Relaxed point defects in V5SiC2 (I4/mcm)

Each is one defect in a periodic cell, named by the atoms that it adds and removes. Nearby atoms may have rearranged, and its site needn't be the most stable one. Unless it was free, the lattice is the bulk crystal's, which may come from another functional.

One C vacancy (C19Si10V50), relaxed in r2SCAN:
79
Lattice="8.5505 2.8502 -5.2182 -2.8502 8.5505 -5.2182 -2.8502 8.5505 5.2182" pbc="T T T"
V 4.817 13.366 -9.051
V 3.743 10.508 -9.048
V 6.591 7.661 -6.61
V 4.806 9.451 -6.608
V 1.96 10.507 -6.606
V 3.743 12.3 -6.609
V 5.703 5.7 -5.218
C 2.017 6.535 -5.218
C -0.832 7.708 -5.218
C 4.869 7.724 -5.218
V 2.852 8.552 -5.218
C 0.837 9.383 -5.218
C 3.683 10.574 -5.218
V -0.001 11.388 -5.218
C 1.98 12.238 -5.218
C 4.865 13.423 -5.218
V 2.848 14.254 -5.218
C 0.745 14.996 -5.218
C 3.683 16.267 -5.218
C 2.015 17.929 -5.218
V 4.81 3.744 -3.829
V 1.961 4.809 -3.823
V -1.957 6.587 -3.827
V 3.746 6.595 -3.834
V 0.897 7.654 -3.828
V 6.591 7.661 -3.826
V -0.89 9.437 -3.827
V 4.806 9.451 -3.828
V 1.96 10.507 -3.83
V -1.976 12.273 -3.806
V 3.743 12.3 -3.828
V 0.932 13.364 -3.797
V -0.887 15.181 -3.796
V 1.948 16.198 -3.829
Si 2.851 2.861 -2.591
Si 0.012 5.7 -2.591
Si 5.706 5.704 -2.612
Si -2.85 8.552 -2.61
Si 2.854 8.554 -2.61
Si 0.001 11.411 -2.627
Si -2.839 14.25 -2.627
Si 2.856 14.254 -2.606
Si 0.003 17.105 -2.608
V 0.874 3.723 -1.412
V 3.782 4.814 -1.422
V 1.963 6.63 -1.422
V 4.798 7.647 -1.389
V -0.896 7.661 -1.39
V 0.892 9.443 -1.391
V -1.952 10.51 -1.394
V 3.743 10.508 -1.388
V -3.743 12.296 -1.392
V 1.96 12.294 -1.389
V -0.889 13.36 -1.395
V 4.817 13.366 -1.385
V 0.896 15.146 -1.384
V -1.953 16.205 -1.39
C 0.858 2.017 0
C -0.831 3.706 0
V -0.015 5.699 0
C -2.022 6.539 0
C 0.834 7.678 0
V 2.85 8.546 0
V -2.851 8.559 0
C -0.826 9.389 0
C 2.015 10.562 0
V 0.005 11.401 0
C -2.011 12.236 0
C 3.69 12.233 0
C 0.838 13.417 0
V -2.848 14.251 0
V -5.696 17.097 0
V -0.896 7.661 1.39
V 0.892 9.443 1.391
V -1.952 10.51 1.394
V -3.743 12.296 1.392
Si -2.85 8.552 2.61
V -1.957 6.587 3.827
V -0.89 9.437 3.827
